Relaxed point defects in CsCdInS3 (C2/c)

Each is one defect in a periodic cell, named by the atoms that it adds and removes. Nearby atoms may have rearranged, and its site needn't be the most stable one. Unless it was free, the lattice is the bulk crystal's, which may come from another functional.

Na in place of one Cd atom (Cd15Cs16In16NaS48, charge -1), relaxed in r2SCAN+rVV10:
96
Lattice="0 -11.3045 0 -11.3046 0 -0.0067 2.8151 0 -22.0121" pbc="T T T"
S -2.151 -9.219 -20.854
S -5.054 -6.495 -20.868
S -7.863 -3.622 -20.878
S 0.574 -0.794 -20.86
Cs -7.745 -9.115 -20.294
Cs 0.736 -6.335 -20.279
Cs -2.051 -3.483 -20.298
Cs -4.932 -0.695 -20.293
In -3.552 -7.794 -19.367
In -6.359 -4.952 -19.379
In 2.112 -2.112 -19.382
In -0.729 -10.606 -19.346
S -4.818 -3.48 -18.237
S -7.709 -0.587 -18.24
S 0.757 -9.116 -18.078
S -2.046 -6.305 -18.12
S -4.999 -9.276 -18.036
S -7.847 -6.4 -18.033
S 0.662 -3.607 -18.042
S -2.209 -0.757 -18.022
Cd -9.139 -10.663 -16.597
Cd -3.569 -4.925 -16.61
Cd -6.343 -7.764 -16.512
Cd -0.737 -7.766 -16.516
Na -6.344 -2.11 -16.52
Cd -0.682 -2.112 -16.509
Cd -3.557 -10.604 -16.417
Cd -9.135 -4.874 -16.442
S -7.852 -9.137 -14.999
S -5.003 -6.254 -14.982
S -2.215 -3.471 -15.001
S 0.663 -0.619 -14.972
S -2.034 -9.232 -14.903
S 0.762 -6.426 -14.949
S -7.698 -3.653 -14.8
S -4.803 -0.753 -14.796
In -6.353 -10.584 -13.662
In -3.547 -7.742 -13.663
In -0.727 -4.931 -13.687
In -9.185 -2.125 -13.655
Cs 0.742 -9.204 -12.733
Cs -7.742 -6.427 -12.73
Cs -4.936 -3.526 -12.727
Cs -2.042 -0.752 -12.718
S -5.058 -9.038 -12.167
S -2.137 -6.328 -12.175
S 0.576 -3.438 -12.171
S -7.842 -0.629 -12.161
S -0.719 -10.589 -9.815
S -9.197 -7.768 -9.82
S -6.372 -4.942 -9.822
S -3.54 -2.112 -9.82
Cs -6.353 -10.595 -9.345
Cs -3.531 -7.773 -9.334
Cs -0.708 -4.951 -9.332
Cs -9.193 -2.128 -9.349
In -4.953 -3.53 -8.356
In 0.701 -9.185 -8.345
In -7.777 -6.361 -8.347
In -2.125 -0.707 -8.342
S -9.109 -10.681 -7.081
S -3.616 -10.525 -7.059
S -6.288 -7.853 -7.067
S -0.789 -7.694 -7.064
S -3.461 -5.023 -7.076
S -9.267 -4.872 -7.064
S -0.635 -2.2 -7.064
S -6.446 -2.041 -7.075
Cd -7.791 -9.193 -5.513
Cd -2.109 -9.191 -5.508
Cd 0.703 -6.374 -5.502
Cd -4.949 -6.35 -5.515
Cd -7.762 -3.535 -5.511
Cd -2.138 -3.539 -5.509
Cd -10.598 -0.699 -5.517
Cd -4.953 -0.728 -5.509
S -0.784 -10.679 -3.952
S -6.297 -10.534 -3.956
S -3.611 -7.847 -3.962
S -9.117 -7.706 -3.951
S -6.438 -5.026 -3.956
S -0.641 -4.875 -3.95
S -9.265 -2.198 -3.961
S -3.466 -2.053 -3.949
In -10.606 -9.193 -2.664
In -2.127 -6.365 -2.669
In -4.954 -3.541 -2.662
In -7.782 -0.715 -2.668
Cs -3.539 -10.595 -1.695
Cs -6.354 -7.781 -1.694
Cs -9.185 -4.951 -1.689
Cs -0.709 -2.12 -1.682
S -9.2 -10.611 -1.194
S -0.726 -7.786 -1.194
S -3.547 -4.963 -1.194
S -6.375 -2.135 -1.195

Na in place of one Cd atom (Cd15Cs16In16NaS48, charge +1), relaxed in r2SCAN+rVV10:
96
Lattice="0 -11.3045 0 -11.3046 0 -0.0067 2.8151 0 -22.0121" pbc="T T T"
S -2.351 -9.287 -20.886
S -5.031 -6.335 -20.837
S 0.739 -0.666 -20.782
S -7.652 -3.272 -20.699
Cs 0.633 -6.356 -20.49
Cs -7.823 -9.18 -20.363
Cs -2.26 -3.59 -20.401
Cs -4.917 -0.646 -20.379
In -0.787 -10.54 -19.403
In -3.668 -7.818 -19.374
In -6.37 -4.912 -19.313
In 1.901 -2.249 -19.321
S 0.623 -8.893 -18.346
S 0.517 -3.894 -18.169
S -7.812 -6.453 -18.063
S -2.196 -6.264 -18.148
S -2.201 -0.777 -18.096
S -5.125 -9.306 -18.017
S -4.904 -3.375 -18.045
S -8.456 -0.995 -17.235
Cd -0.782 -2.31 -16.725
Cd -0.795 -7.699 -16.628
Cd -3.535 -10.594 -16.512
Cd -9.183 -5.009 -16.513
Cd -3.552 -4.915 -16.507
Na 1.978 -9.826 -16.407
Cd -6.306 -7.727 -16.411
Cd -6.321 -2.28 -16.316
S 1.349 -1.057 -15.759
S -1.936 -9.305 -15.012
S 0.741 -6.458 -14.967
S -2.186 -3.38 -14.973
S -4.894 -6.289 -14.881
S -7.571 -3.897 -14.855
S -4.872 -0.781 -14.931
S -7.714 -8.905 -14.679
In -3.407 -7.825 -13.656
In -0.705 -4.917 -13.717
In -8.959 -2.273 -13.68
In -6.291 -10.546 -13.628
Cs 0.718 -9.146 -12.614
Cs -4.817 -3.597 -12.615
Cs -2.158 -0.645 -12.64
Cs -7.702 -6.367 -12.527
S 0.572 -3.279 -12.323
S -2.042 -6.343 -12.192
S -7.813 -0.668 -12.237
S -4.719 -9.298 -12.145
S -0.694 -10.587 -9.804
S -9.184 -7.752 -9.786
S -6.356 -4.906 -9.779
S -3.521 -2.107 -9.801
Cs -6.343 -10.59 -9.309
Cs -3.513 -7.746 -9.284
Cs -0.686 -4.908 -9.307
Cs -9.195 -2.097 -9.308
In 0.706 -9.174 -8.31
In -7.765 -6.337 -8.3
In -4.935 -3.504 -8.302
In -2.113 -0.688 -8.317
S -9.098 -10.672 -7.07
S -3.614 -10.499 -7.065
S -6.271 -7.846 -7.064
S -0.791 -7.673 -7.062
S -3.442 -5.013 -7.059
S -9.274 -4.841 -7.063
S -0.622 -2.187 -7.061
S -6.448 -2.009 -7.065
Cd -7.785 -9.174 -5.511
Cd -2.113 -9.17 -5.503
Cd 0.701 -6.352 -5.503
Cd -4.946 -6.335 -5.507
Cd -7.768 -3.508 -5.51
Cd -2.13 -3.512 -5.503
Cd -10.599 -0.682 -5.511
Cd -4.952 -0.693 -5.506
S -0.794 -10.667 -3.951
S -3.622 -7.841 -3.951
S -9.113 -7.678 -3.959
S -6.451 -5.009 -3.962
S -0.63 -4.847 -3.95
S -9.274 -2.183 -3.954
S -3.457 -2.014 -3.955
S -6.291 -10.503 -3.948
In -10.604 -9.174 -2.698
In -2.131 -6.34 -2.705
In -4.964 -3.504 -2.709
In -7.79 -0.686 -2.69
Cs -3.551 -10.592 -1.713
Cs -6.387 -7.745 -1.736
Cs -9.214 -4.91 -1.711
Cs -0.705 -2.097 -1.709
S -9.207 -10.587 -1.202
S -0.712 -7.755 -1.219
S -3.544 -4.908 -1.232
S -6.377 -2.106 -1.212

Na in place of one Cd atom (Cd15Cs16In16NaS48, atomic moments summing to 0.6 μB), relaxed in r2SCAN+rVV10:
96
Lattice="0 -11.3045 0 -11.3046 0 -0.0067 2.8151 0 -22.0121" pbc="T T T"
S -2.184 -9.324 -20.855
S -5.171 -6.677 -20.894
S -7.836 -3.593 -20.833
S 0.784 -0.692 -20.741
Cs -1.978 -3.425 -20.416
Cs -7.799 -9.261 -20.283
Cs 0.71 -6.399 -20.34
Cs -5.028 -0.778 -20.309
In -3.62 -7.908 -19.394
In -6.366 -5.049 -19.419
In -0.74 -10.624 -19.312
In 2.071 -2.245 -19.287
S -4.686 -3.638 -18.413
S -2.053 -6.425 -18.198
S 0.78 -9.146 -18.056
S -7.884 -6.439 -18.058
S 0.479 -3.682 -18.08
S -5.068 -9.354 -17.993
S -2.266 -0.745 -18.006
S -7.8 -1.085 -17.636
Cd -3.494 -5.022 -16.673
Cd 2.085 -10.63 -16.481
Cd -6.368 -7.761 -16.51
Cd -0.726 -7.772 -16.516
Cd 2.077 -4.909 -16.547
Na -5.579 -2.14 -16.493
Cd -0.74 -2.107 -16.506
Cd -3.504 -10.514 -16.36
S -7.82 -3.159 -15.384
S -7.89 -9.094 -14.971
S 0.786 -6.404 -14.971
S -5.063 -6.167 -15.03
S -2.264 -3.487 -15.014
S 0.477 -0.53 -14.933
S -2.055 -9.119 -14.836
S -4.68 -0.6 -14.615
In -0.734 -4.92 -13.719
In -9.245 -1.978 -13.735
In -6.366 -10.488 -13.62
In -3.618 -7.632 -13.642
Cs 0.703 -9.128 -12.672
Cs -7.793 -6.276 -12.741
Cs -5.031 -3.452 -12.702
Cs -1.981 -0.805 -12.599
S 0.783 -3.544 -12.285
S -2.167 -6.234 -12.179
S -7.83 -0.643 -12.2
S -5.173 -8.859 -12.144
S -0.695 -10.578 -9.801
S -9.174 -7.746 -9.832
S -6.364 -4.917 -9.824
S -3.523 -2.109 -9.809
Cs -6.343 -10.575 -9.333
Cs -3.51 -7.753 -9.314
Cs -0.675 -4.923 -9.327
Cs -9.168 -2.125 -9.328
In 0.731 -9.165 -8.338
In -7.756 -6.347 -8.342
In -4.938 -3.525 -8.339
In -2.107 -0.697 -8.323
S -9.084 -10.671 -7.085
S -3.603 -10.511 -7.059
S -6.269 -7.844 -7.071
S -0.767 -7.677 -7.068
S -3.439 -5.018 -7.074
S -9.25 -4.864 -7.061
S -0.612 -2.194 -7.062
S -6.427 -2.025 -7.071
Cd -7.767 -9.187 -5.51
Cd -2.08 -9.186 -5.513
Cd -10.574 -6.375 -5.502
Cd -4.924 -6.351 -5.512
Cd -7.741 -3.529 -5.512
Cd -2.111 -3.539 -5.504
Cd -10.571 -0.692 -5.519
Cd -4.932 -0.717 -5.501
S -0.763 -10.679 -3.954
S -3.588 -7.857 -3.962
S -6.422 -5.03 -3.957
S -9.247 -2.198 -3.96
S -6.272 -10.524 -3.946
S -9.093 -7.708 -3.94
S -0.613 -4.876 -3.944
S -3.441 -2.049 -3.946
In -10.581 -9.2 -2.664
In -2.096 -6.379 -2.68
In -4.934 -3.544 -2.679
In -7.763 -0.711 -2.677
Cs -3.497 -10.611 -1.697
Cs -6.321 -7.788 -1.712
Cs -9.169 -4.957 -1.7
Cs -0.681 -2.119 -1.696
S -9.19 -10.63 -1.185
S -0.703 -7.8 -1.184
S -3.522 -4.97 -1.21
S -6.354 -2.131 -1.201
